Relaxed structures: R3m CsGeI3(11-20) on P4mm BaTiO3(100)

2 cells of CsGeI3(11-20) on 6 of BaTiO3(100), with [1-10-1] along [011]; the film is strained by +0.0% and −4.9% in the plane and +1.2% along its normal. The learned potential PET-MAD placed the film on the substrate, for up to three pairs of terminations. DFT then relaxed up to 6 Å on each side of the interface, with the rest of the substrate held and the rest of the film rigid, and the same atoms of each slab alone.

The interface (30 Ba, 12 Cs, 12 Ge, 36 I, 90 O and 30 Ti atoms), relaxed in r2SCAN+rVV10:
210
Lattice="3.9762 4.0379 0 -11.9285 12.1137 0 0 0 60.48" pbc="T T F"
O 0.096 1.929 7.387
O -1.941 3.887 7.409
O 2.035 3.887 7.409
O -3.88 5.967 7.387
O 0.096 5.967 7.387
O -5.917 7.925 7.409
O -1.941 7.925 7.409
O -7.856 10.005 7.387
O -3.88 10.005 7.387
O -9.893 11.963 7.409
O -5.917 11.963 7.409
O -7.856 14.043 7.387
Ti -2.064 2.096 7.519
Ti 1.912 2.096 7.519
Ti -6.04 6.134 7.519
Ti -2.064 6.134 7.519
Ti -10.016 10.172 7.519
Ti -6.04 10.172 7.519
Ba -0.019 4.047 9.32
Ba 3.957 4.047 9.32
Ba -3.995 8.085 9.32
Ba -0.019 8.085 9.32
Ba -7.971 12.122 9.32
Ba -3.995 12.122 9.32
O -1.965 6.004 9.399
O 2.011 6.004 9.399
O -5.942 10.042 9.399
O -1.965 10.042 9.399
O -9.918 14.08 9.399
O -5.942 14.08 9.399
O 0.048 1.962 11.387
Ti -2.057 2.101 11.404
Ti 1.919 2.101 11.404
O -1.969 3.935 11.389
O 2.007 3.935 11.389
O -3.928 6 11.387
O 0.048 6 11.387
Ti -6.033 6.139 11.404
Ti -2.057 6.139 11.404
O -5.945 7.973 11.389
O -1.969 7.973 11.389
O -7.904 10.038 11.387
O -3.928 10.038 11.387
Ti -10.009 10.177 11.404
Ti -6.033 10.177 11.404
O -9.921 12.011 11.389
O -5.945 12.011 11.389
O -7.904 14.076 11.387
Ba 0 0.013 13.373
Ba -3.976 4.051 13.373
Ba 0 4.051 13.373
O -1.988 6.012 13.373
O 1.988 6.012 13.373
Ba -7.952 8.088 13.373
Ba -3.976 8.088 13.373
O -5.964 10.05 13.373
O -1.988 10.05 13.373
Ba -7.952 12.126 13.373
O -9.94 14.088 13.373
O -5.964 14.088 13.373
O 0 1.974 15.361
Ti -1.988 2.087 15.361
Ti 1.988 2.087 15.361
O -1.988 3.953 15.361
O 1.988 3.953 15.361
O -3.976 6.012 15.361
O 0 6.012 15.361
Ti -5.964 6.125 15.361
Ti -1.988 6.125 15.361
O -5.964 7.991 15.361
O -1.988 7.991 15.361
O -7.952 10.05 15.361
O -3.976 10.05 15.361
Ti -9.94 10.163 15.361
Ti -5.964 10.163 15.361
O -9.94 12.029 15.361
O -5.964 12.029 15.361
O -7.952 14.088 15.361
Ba 0 0.013 17.349
Ba -3.976 4.051 17.349
Ba 0 4.051 17.349
O -1.988 6.012 17.349
O 1.988 6.012 17.349
Ba -7.952 8.088 17.349
Ba -3.976 8.088 17.349
O -5.964 10.05 17.349
O -1.988 10.05 17.349
Ba -7.952 12.126 17.349
O -9.94 14.088 17.349
O -5.964 14.088 17.349
O 0 1.974 19.337
Ti -1.988 2.087 19.337
Ti 1.988 2.087 19.337
O -1.988 3.953 19.337
O 1.988 3.953 19.337
O -3.976 6.012 19.337
O 0 6.012 19.337
Ti -5.964 6.125 19.337
Ti -1.988 6.125 19.337
O -5.964 7.991 19.337
O -1.988 7.991 19.337
O -7.952 10.05 19.337
O -3.976 10.05 19.337
Ti -9.94 10.163 19.337
Ti -5.964 10.163 19.337
O -9.94 12.029 19.337
O -5.964 12.029 19.337
O -7.952 14.088 19.337
Ba 0 0.01 21.301
Ba -3.976 4.049 21.303
Ba 0.001 4.049 21.304
O -1.99 6.012 21.299
O 1.988 6.012 21.297
Ba -7.953 8.086 21.304
Ba -3.976 8.087 21.302
O -5.966 10.049 21.296
O -1.988 10.05 21.3
Ba -7.952 12.124 21.303
O -9.94 14.087 21.3
O -5.965 14.09 21.3
O 0.001 1.98 23.333
O -1.988 3.975 23.336
O 1.987 3.968 23.337
O -3.978 6.019 23.33
O -0.005 6.023 23.326
O -5.965 8.007 23.34
O -1.987 8.007 23.334
O -7.957 10.056 23.328
O -3.977 10.058 23.33
O -9.941 12.047 23.336
O -5.97 12.051 23.334
O -7.951 14.093 23.328
Ti -1.987 2.079 23.36
Ti 1.989 2.07 23.36
Ti -5.96 6.11 23.36
Ti -1.986 6.111 23.361
Ti -9.939 10.149 23.361
Ti -5.967 10.152 23.361
Ba -0.008 0.014 25.198
Ba -3.974 4.048 25.226
Ba 0.004 4.069 25.224
O 1.976 6.014 25.23
Ba -7.963 8.089 25.222
Ba -3.975 8.101 25.199
O -1.983 10.029 25.244
O -5.972 10.059 25.231
Ba -7.943 12.128 25.226
O -9.922 14.079 25.246
O -1.993 6.012 25.25
O -5.964 14.093 25.251
I 0.215 2.004 28.332
I -5.941 7.81 28.345
I 0.109 6.235 29.176
I -6.121 11.925 29.228
Ge -1.493 3.551 29.783
Ge -7.504 9.522 29.774
Cs -8.717 14.993 30.444
Cs -2.861 8.842 30.453
I -0.574 2.501 32.185
I -3.385 5.421 32.189
I -6.472 8.634 32.189
I -9.329 11.495 32.191
Cs 0.104 5.959 34.298
Ge -4.757 6.696 34.299
I -2.915 9.013 34.294
Cs -5.86 12.016 34.298
Ge -10.721 12.753 34.299
I -8.88 15.07 34.294
I -0.398 2.469 36.44
I -3.385 5.498 36.379
I -6.363 8.526 36.44
I -9.349 11.554 36.379
Ge -1.774 3.668 38.519
I 0.067 5.985 38.514
Cs -2.878 8.988 38.517
Ge -7.739 9.725 38.519
I -5.897 12.041 38.514
Cs -8.842 15.044 38.517
I -0.403 2.469 40.599
I -6.367 8.526 40.599
I -3.381 5.497 40.659
I -9.345 11.554 40.659
Cs 0.104 5.959 42.737
Ge -4.757 6.696 42.738
I -2.915 9.013 42.733
Cs -5.86 12.016 42.737
Ge -10.721 12.753 42.738
I -8.88 15.07 42.733
I -3.385 5.498 44.818
I -9.349 11.554 44.818
I -0.398 2.469 44.879
I -6.363 8.526 44.879
Ge -1.774 3.668 46.957
I 0.067 5.985 46.953
Cs -2.878 8.988 46.956
Ge -7.739 9.725 46.957
I -5.897 12.041 46.953
Cs -8.842 15.044 46.956
I -0.416 2.426 49.048
I -3.47 5.526 49.048
I -6.381 8.483 49.048
I -9.434 11.582 49.048
Cs 0.076 5.954 50.83
Cs -5.888 12.011 50.83
Ge -4.478 6.479 51.448
I -2.931 9.027 51.447
Ge -10.442 12.536 51.448
I -8.895 15.083 51.447
I -2.939 4.942 53.073
I -8.903 10.999 53.073

The strained slab of R3m CsGeI3(11-20) alone (12 Cs, 12 Ge and 36 I atoms), relaxed in r2SCAN+rVV10:
60
Lattice="3.9762 4.0379 0 -11.9285 12.1137 0 0 0 38.4" pbc="T T F"
I 0.049 1.893 6.774
I -5.916 7.952 6.774
Ge -1.469 3.408 8.415
I 0.119 5.87 8.41
Ge -7.434 9.466 8.415
I -5.846 11.927 8.41
Cs -2.852 8.907 8.972
Cs -8.815 14.961 8.972
I -0.449 2.442 10.783
I -3.358 5.387 10.804
I -6.413 8.498 10.782
I -9.322 11.443 10.804
Cs 0.147 5.892 12.872
Ge -4.714 6.63 12.873
I -2.873 8.946 12.869
Cs -5.817 11.949 12.872
Ge -10.678 12.686 12.873
I -8.837 15.003 12.869
I -0.356 2.402 15.014
I -3.342 5.431 14.953
I -6.32 8.459 15.014
I -9.307 11.487 14.953
Ge -1.732 3.601 17.093
I 0.109 5.918 17.088
Cs -2.835 8.921 17.091
Ge -7.696 9.658 17.093
I -5.855 11.975 17.088
Cs -8.8 14.977 17.091
I -0.36 2.402 19.173
I -3.338 5.43 19.233
I -6.324 8.459 19.173
I -9.302 11.487 19.233
Cs 0.147 5.892 21.311
Ge -4.714 6.63 21.312
I -2.873 8.946 21.307
Cs -5.817 11.949 21.311
Ge -10.678 12.686 21.312
I -8.837 15.003 21.307
I -3.342 5.431 23.392
I -9.307 11.487 23.392
I -0.356 2.402 23.453
I -6.32 8.459 23.453
Ge -1.732 3.601 25.532
I 0.109 5.918 25.527
Cs -2.835 8.921 25.53
Ge -7.696 9.658 25.532
I -5.855 11.975 25.527
Cs -8.8 14.977 25.53
I -0.374 2.359 27.622
I -3.427 5.458 27.622
I -6.338 8.416 27.622
I -9.392 11.515 27.622
Cs 0.119 5.887 29.404
Cs -5.845 11.944 29.404
Ge -4.435 6.412 30.022
I -2.888 8.96 30.021
Ge -10.4 12.469 30.022
I -8.852 15.016 30.021
I -2.897 4.875 31.647
I -8.861 10.932 31.647

The interface (30 Ba, 12 Cs, 12 Ge, 36 I, 90 O and 30 Ti atoms), relaxed in r2SCAN+rVV10:
210
Lattice="3.9762 4.0379 0 -11.9285 12.1137 0 0 0 60.48" pbc="T T F"
Ba 0.01 0.02 7.621
Ba -3.966 4.058 7.621
Ba 0.01 4.058 7.621
O -1.995 6.006 7.575
O 1.981 6.006 7.575
Ba -7.943 8.096 7.621
Ba -3.966 8.096 7.621
O -5.971 10.044 7.575
O -1.995 10.044 7.575
Ba -7.943 12.134 7.621
O -9.947 14.082 7.575
O -5.971 14.082 7.575
O -0.008 1.98 9.486
Ti -1.972 2.074 9.468
Ti 2.004 2.074 9.468
O -1.99 3.969 9.478
O 1.986 3.969 9.478
O -3.985 6.018 9.486
O -0.008 6.018 9.486
Ti -5.949 6.112 9.468
Ti -1.972 6.112 9.468
O -5.966 8.007 9.478
O -1.99 8.007 9.478
O -7.961 10.056 9.486
O -3.985 10.056 9.486
Ti -9.925 10.15 9.468
Ti -5.949 10.15 9.468
O -9.943 12.045 9.478
O -5.966 12.045 9.478
O -7.961 14.093 9.486
Ba 0.004 0.014 11.526
Ba -3.973 4.052 11.526
Ba 0.004 4.052 11.526
O -1.99 6.01 11.516
O 1.986 6.01 11.516
Ba -7.949 8.089 11.526
Ba -3.973 8.089 11.526
O -5.966 10.048 11.516
O -1.99 10.048 11.516
Ba -7.949 12.127 11.526
O -9.943 14.086 11.516
O -5.966 14.086 11.516
O 0 1.974 13.486
Ti -1.988 2.087 13.486
Ti 1.988 2.087 13.486
O -1.988 3.953 13.486
O 1.988 3.953 13.486
O -3.976 6.012 13.486
O 0 6.012 13.486
Ti -5.964 6.125 13.486
Ti -1.988 6.125 13.486
O -5.964 7.991 13.486
O -1.988 7.991 13.486
O -7.952 10.05 13.486
O -3.976 10.05 13.486
Ti -9.94 10.163 13.486
Ti -5.964 10.163 13.486
O -9.94 12.029 13.486
O -5.964 12.029 13.486
O -7.952 14.088 13.486
Ba 0 0.013 15.474
Ba -3.976 4.051 15.474
Ba 0 4.051 15.474
O -1.988 6.012 15.474
O 1.988 6.012 15.474
Ba -7.952 8.088 15.474
Ba -3.976 8.088 15.474
O -5.964 10.05 15.474
O -1.988 10.05 15.474
Ba -7.952 12.126 15.474
O -9.94 14.088 15.474
O -5.964 14.088 15.474
O 0 1.974 17.462
Ti -1.988 2.087 17.462
Ti 1.988 2.087 17.462
O -1.988 3.953 17.462
O 1.988 3.953 17.462
O -3.976 6.012 17.462
O 0 6.012 17.462
Ti -5.964 6.125 17.462
Ti -1.988 6.125 17.462
O -5.964 7.991 17.462
O -1.988 7.991 17.462
O -7.952 10.05 17.462
O -3.976 10.05 17.462
Ti -9.94 10.163 17.462
Ti -5.964 10.163 17.462
O -9.94 12.029 17.462
O -5.964 12.029 17.462
O -7.952 14.088 17.462
Ba 0 0.013 19.45
Ba -3.976 4.051 19.45
Ba 0 4.051 19.45
O -1.988 6.012 19.45
O 1.988 6.012 19.45
Ba -7.952 8.088 19.45
Ba -3.976 8.088 19.45
O -5.964 10.05 19.45
O -1.988 10.05 19.45
Ba -7.952 12.126 19.45
O -9.94 14.088 19.45
O -5.964 14.088 19.45
O 0.048 1.964 21.435
Ti -2.058 2.107 21.413
Ti 1.925 2.1 21.415
O -1.969 3.939 21.423
O 2.009 3.936 21.435
O -3.932 6.007 21.434
O 0.048 6.005 21.426
Ti -6.031 6.142 21.443
Ti -2.058 6.144 21.417
O -5.951 7.984 21.441
O -1.973 7.979 21.434
O -7.912 10.04 21.44
O -3.942 10.044 21.444
Ti -10 10.173 21.411
Ti -6.025 10.174 21.434
O -9.921 12.011 21.43
O -5.949 12.015 21.439
O -7.905 14.076 21.433
O -1.949 5.99 23.408
O 2.006 6.016 23.422
O -1.963 10.043 23.42
O -9.908 14.065 23.42
O -5.946 14.083 23.436
Ba -0.014 4.046 23.495
Ba 3.963 4.045 23.493
Ba -3.999 8.089 23.522
Ba -0.024 8.091 23.504
O -5.959 10.054 23.455
Ba -7.967 12.116 23.508
Ba -3.995 12.121 23.516
Ti -2.055 2.099 25.29
Ti 1.914 2.101 25.288
Ti -2.048 6.118 25.279
Ti -6.058 6.153 25.34
Ti -6.038 14.207 25.299
O 0.089 1.936 25.396
O -1.935 3.892 25.416
O 2.025 3.893 25.36
O -3.863 5.966 25.403
O 0.101 5.963 25.441
O -5.933 7.938 25.414
O -1.936 7.907 25.382
O -3.899 10.026 25.413
Ti -6.055 10.188 25.356
O -9.899 11.964 25.426
O -5.932 11.983 25.436
O -7.871 14.039 25.439
O -7.884 10.011 25.455
I 3.859 3.944 28.215
I -1.781 9.699 28.213
I -5.902 9.989 28.734
Ge -3.535 11.434 29.335
I -0.055 3.86 29.635
Ge 2.317 5.471 29.76
Cs -8.946 12.931 30.169
Cs -2.851 6.744 30.282
I -2.734 10.572 31.873
I -5.528 13.493 32.013
I 3.315 4.529 32.142
I 0.452 7.421 32.087
Cs -0.054 3.916 34.107
I -3.074 6.97 34.103
Ge -0.939 8.692 34.108
Cs -6.019 9.973 34.107
I -9.038 13.027 34.103
Ge -6.903 14.748 34.108
I 3.419 4.464 36.249
I 0.433 7.493 36.188
I -2.545 10.521 36.249
I -5.531 13.55 36.188
I -0.092 3.942 38.323
Ge 2.043 5.663 38.328
Cs -3.036 6.945 38.326
I -6.056 9.999 38.323
Ge -3.921 11.72 38.328
Cs -9.001 13.002 38.326
I 3.415 4.464 40.408
I -2.549 10.521 40.408
I 0.437 7.492 40.468
I -5.527 13.549 40.468
Cs -0.054 3.916 42.546
I -3.074 6.97 42.542
Ge -0.939 8.692 42.547
Cs -6.019 9.973 42.546
I -9.038 13.027 42.542
Ge -6.903 14.748 42.547
I 0.433 7.493 44.627
I -5.531 13.55 44.627
I 3.419 4.464 44.688
I -2.545 10.521 44.688
I -0.092 3.942 46.762
Ge 2.043 5.663 46.766
Cs -3.036 6.945 46.765
I -6.056 9.999 46.762
Ge -3.921 11.72 46.766
Cs -9.001 13.002 46.765
I 3.401 4.421 48.857
I 0.348 7.521 48.857
I -2.563 10.478 48.857
I -5.616 13.578 48.857
Cs -0.082 3.911 50.639
Cs -6.046 9.968 50.639
I -3.089 6.984 51.256
Ge -0.66 8.474 51.257
I -9.053 13.04 51.256
Ge -6.624 14.531 51.257
I 0.879 6.937 52.882
I -5.085 12.994 52.882
